Relaxed surfaces of Co4Al3Si (P4/mmm)

Miller indices refer to the conventional cell with roughly a = 2.8 Å, c = 11.4 Å. A slab's termination, or an adsorbate's site, needn't be the most stable one. Unless it was free, the lattice is the bulk crystal's, which may come from another functional.

A (110) slab (15 Al, 20 Co and 5 Si atoms, net moment 2.8 μB), relaxed in RPBE:
40
Lattice="4.0228 0 0 0 11.5262 0 0 0 22.0655" pbc="T T F"
Al 2.011 0 6.882
Al 2.011 2.95 6.916
Si 2.011 5.763 6.917
Al 2.011 8.576 6.916
Co 0 1.48 7.02
Co 0 10.046 7.02
Co 0 4.49 7.159
Co 0 7.036 7.159
Al 0 0 8.97
Co 2.011 1.461 9.031
Al 0 2.883 8.99
Al 0 8.643 8.99
Co 2.011 10.065 9.031
Co 2.011 4.435 9.097
Si 0 5.763 9.051
Co 2.011 7.091 9.097
Al 2.011 0 11.033
Co 0 1.455 11.033
Al 2.011 2.87 11.033
Co 0 4.43 11.033
Si 2.011 5.763 11.033
Co 0 7.097 11.033
Al 2.011 8.656 11.033
Co 0 10.071 11.033
Co 2.011 1.461 13.035
Co 2.011 4.435 12.969
Si 0 5.763 13.014
Co 2.011 7.091 12.969
Co 2.011 10.065 13.035
Al 0 0 13.096
Al 0 2.883 13.075
Al 0 8.643 13.075
Co 0 4.49 14.906
Co 0 7.036 14.906
Co 0 1.48 15.046
Co 0 10.046 15.046
Al 2.011 2.95 15.15
Si 2.011 5.763 15.149
Al 2.011 8.576 15.15
Al 2.011 0 15.184

A (110) slab with CO2H added as an adsorbate (30 Al, 1 C, 40 Co, 1 H, 2 O and 10 Si atoms, net moment 4.7 μB), relaxed in RPBE with the first 48 atoms held:
84
Lattice="8.0455 0 0 0 11.5262 0 0 0 22.0655" pbc="T T F"
Al 2.011 0 5.632
Al 6.034 0 5.632
Al 2.011 2.95 5.666
Al 6.034 2.95 5.666
Si 2.011 5.763 5.667
Si 6.034 5.763 5.667
Al 2.011 8.576 5.666
Al 6.034 8.576 5.666
Co 0 1.48 5.77
Co 4.023 1.48 5.77
Co 0 10.046 5.77
Co 4.023 10.046 5.77
Co 0 4.49 5.909
Co 4.023 4.49 5.909
Co 0 7.036 5.909
Co 4.023 7.036 5.909
Al 0 0 7.72
Al 4.023 0 7.72
Al 0 2.883 7.74
Al 4.023 2.883 7.74
Al 0 8.643 7.74
Al 4.023 8.643 7.74
Co 2.011 1.461 7.781
Co 6.034 1.461 7.781
Co 2.011 4.435 7.847
Co 6.034 4.435 7.847
Si 0 5.763 7.801
Si 4.023 5.763 7.801
Co 2.011 7.091 7.847
Co 6.034 7.091 7.847
Co 2.011 10.065 7.781
Co 6.034 10.065 7.781
Al 2.011 0 9.783
Al 6.034 0 9.783
Co 0 1.455 9.783
Co 4.023 1.455 9.783
Al 2.011 2.87 9.783
Al 6.034 2.87 9.783
Co 0 4.43 9.783
Co 4.023 4.43 9.783
Si 2.011 5.763 9.783
Si 6.034 5.763 9.783
Co 0 7.097 9.783
Co 4.023 7.097 9.783
Al 2.011 8.656 9.783
Al 6.034 8.656 9.783
Co 0 10.071 9.783
Co 4.023 10.071 9.783
Co 2.014 4.437 11.711
Co 6.038 4.428 11.732
Si 0.003 5.777 11.75
Co 2.015 7.093 11.717
Co 6.035 7.09 11.719
Co 1.992 1.457 11.786
Co 6.037 1.478 11.825
Al 4.021 2.889 11.818
Al 8.04 2.879 11.841
Si 4.026 5.768 11.752
Al 0.003 8.64 11.818
Al 4.025 8.644 11.819
Co 2.01 10.061 11.78
Co 6.04 10.063 11.78
Al -0.001 11.522 11.845
Al 4.023 11.517 11.822
Co 0.022 4.519 13.615
Co 4.02 4.502 13.64
Co 4.027 7.044 13.645
Co 0.006 7.049 13.655
Co 4.012 1.45 13.751
Co 0.008 10.027 13.788
Co 4.039 10.049 13.783
Co 0.061 1.501 13.899
Al 2.043 2.957 13.874
Si 2.019 5.777 13.896
Si 6.038 5.779 13.883
Al 2.025 8.575 13.903
Al 6.037 8.571 13.906
Al 2.024 11.507 13.899
Al 6.047 11.521 13.888
Al 5.979 2.98 14.062
C 7.509 1.886 15.66
O 6.508 2.671 15.876
H 0.747 0.835 16.54
O 0.023 1.436 16.802

A (110) slab with CO2H added as an adsorbate (30 Al, 1 C, 40 Co, 1 H, 2 O and 10 Si atoms, net moment 4.5 μB), relaxed in RPBE with the first 48 atoms held:
84
Lattice="8.0455 0 0 0 11.5262 0 0 0 22.0655" pbc="T T F"
Al 2.011 0 5.632
Al 6.034 0 5.632
Al 2.011 2.95 5.666
Al 6.034 2.95 5.666
Si 2.011 5.763 5.667
Si 6.034 5.763 5.667
Al 2.011 8.576 5.666
Al 6.034 8.576 5.666
Co 0 1.48 5.77
Co 4.023 1.48 5.77
Co 0 10.046 5.77
Co 4.023 10.046 5.77
Co 0 4.49 5.909
Co 4.023 4.49 5.909
Co 0 7.036 5.909
Co 4.023 7.036 5.909
Al 0 0 7.72
Al 4.023 0 7.72
Al 0 2.883 7.74
Al 4.023 2.883 7.74
Al 0 8.643 7.74
Al 4.023 8.643 7.74
Co 2.011 1.461 7.781
Co 6.034 1.461 7.781
Co 2.011 4.435 7.847
Co 6.034 4.435 7.847
Si 0 5.763 7.801
Si 4.023 5.763 7.801
Co 2.011 7.091 7.847
Co 6.034 7.091 7.847
Co 2.011 10.065 7.781
Co 6.034 10.065 7.781
Al 2.011 0 9.783
Al 6.034 0 9.783
Co 0 1.455 9.783
Co 4.023 1.455 9.783
Al 2.011 2.87 9.783
Al 6.034 2.87 9.783
Co 0 4.43 9.783
Co 4.023 4.43 9.783
Si 2.011 5.763 9.783
Si 6.034 5.763 9.783
Co 0 7.097 9.783
Co 4.023 7.097 9.783
Al 2.011 8.656 9.783
Al 6.034 8.656 9.783
Co 0 10.071 9.783
Co 4.023 10.071 9.783
Co 2.016 4.429 11.729
Co 6.035 4.436 11.706
Si 0.002 5.769 11.748
Si 4.024 5.776 11.748
Co 2.012 7.091 11.717
Co 6.037 7.093 11.716
Co 2.019 1.477 11.826
Co 6.016 1.458 11.794
Al 0.004 2.888 11.817
Al 0.001 8.643 11.815
Al 4.025 8.638 11.813
Co 2.017 10.06 11.775
Co 6.031 10.062 11.778
Al 0 11.515 11.822
Al 4.021 0.002 11.859
Al 4.015 2.878 11.853
Co 0 4.506 13.63
Co 4.041 4.525 13.619
Co 0.001 7.045 13.643
Co 8.04 1.454 13.748
Co 4.029 7.054 13.652
Al 6.07 2.971 13.85
Co 0.006 10.036 13.78
Co 4.028 10.015 13.78
Co 4.069 1.479 13.901
Si 2.016 5.782 13.875
Si 6.039 5.778 13.894
Al 2.01 8.567 13.903
Al 6.045 8.569 13.906
Al 2.002 11.497 13.869
Al 6.058 11.495 13.903
Al 1.981 2.984 14.096
O 3.965 1.549 15.91
O 2.174 2.944 16.003
C 3.106 2.237 16.53
H 3.152 2.226 17.634
